Relaxed surfaces of Ga7In2Te9 (C2/m)

Miller indices refer to the conventional cell with roughly a = 23.9 Å, b = 12.3 Å, c = 9.0 Å, beta = 110.0°. A slab's termination, or an adsorbate's site, needn't be the most stable one. Unless it was free, the lattice is the bulk crystal's, which may come from another functional.

A (001) slab (28 Ga, 8 In and 36 Te atoms), relaxed in r2SCAN+rVV10:
72
Lattice="12.3356 0 0 -6.1678 11.906 0 0 0 28.3072" pbc="T T F"
Te -2.026 8.282 7.099
Te 2.026 8.282 7.099
Te 6.168 8.523 7.192
Te 1.967 0.307 8.03
Te 10.368 0.307 8.03
Te 6.168 0.401 7.955
Te 0 4.691 8.02
Te 4.136 4.751 8.015
Te 8.2 4.751 8.015
Ga 4.123 7.369 8.47
Ga 8.213 7.369 8.47
Ga 0 7.29 8.551
In -2.051 10.538 8.793
In 2.051 10.538 8.793
Ga 6.168 10.621 8.847
Ga -2.073 4.172 9.643
Ga 2.073 4.172 9.643
Ga 6.168 4.172 9.67
Ga 2.073 1.824 10.244
Ga 6.168 1.82 10.226
Ga 10.262 1.824 10.244
Ga 0 7.277 10.996
In 4.121 7.344 11.058
In 8.215 7.344 11.058
Ga 6.168 10.609 11.287
Ga -2.046 10.528 11.38
Ga 2.046 10.528 11.38
Te 4.132 1.234 11.875
Te 8.204 1.234 11.875
Te 0 1.297 11.863
Te 6.168 5.593 11.945
Te -1.963 5.696 11.855
Te 1.963 5.696 11.855
Te 0 9.371 12.649
Te -4.15 9.606 12.732
Te 4.15 9.606 12.732
Te -2.018 11.217 15.575
Te 2.018 11.217 15.575
Te 6.168 11.453 15.659
Te 6.168 3.324 16.363
Te 0 7.621 16.444
Te 4.132 7.683 16.432
Te 8.204 7.683 16.432
Te 1.963 3.221 16.452
Te 10.373 3.221 16.452
Ga -4.121 10.296 16.927
Ga 4.121 10.296 16.927
Ga 0 10.215 17.02
In 4.121 1.573 17.249
In 8.215 1.573 17.249
Ga 0 1.641 17.312
Ga -2.073 7.093 18.063
Ga 2.073 7.093 18.063
Ga 6.168 7.097 18.081
Ga 6.168 4.746 18.637
Ga -2.073 4.745 18.664
Ga 2.073 4.745 18.664
Ga 0 10.202 19.46
In -4.117 10.285 19.514
In 4.117 10.285 19.514
Ga 4.123 1.549 19.837
Ga 8.213 1.549 19.837
Ga 0 1.627 19.756
Te 0 4.226 20.287
Te 4.136 4.167 20.292
Te 8.2 4.167 20.292
Te -1.967 8.611 20.277
Te 1.967 8.611 20.277
Te 6.168 8.517 20.353
Te 6.168 0.394 21.115
Te 2.026 0.635 21.208
Te 10.31 0.635 21.208
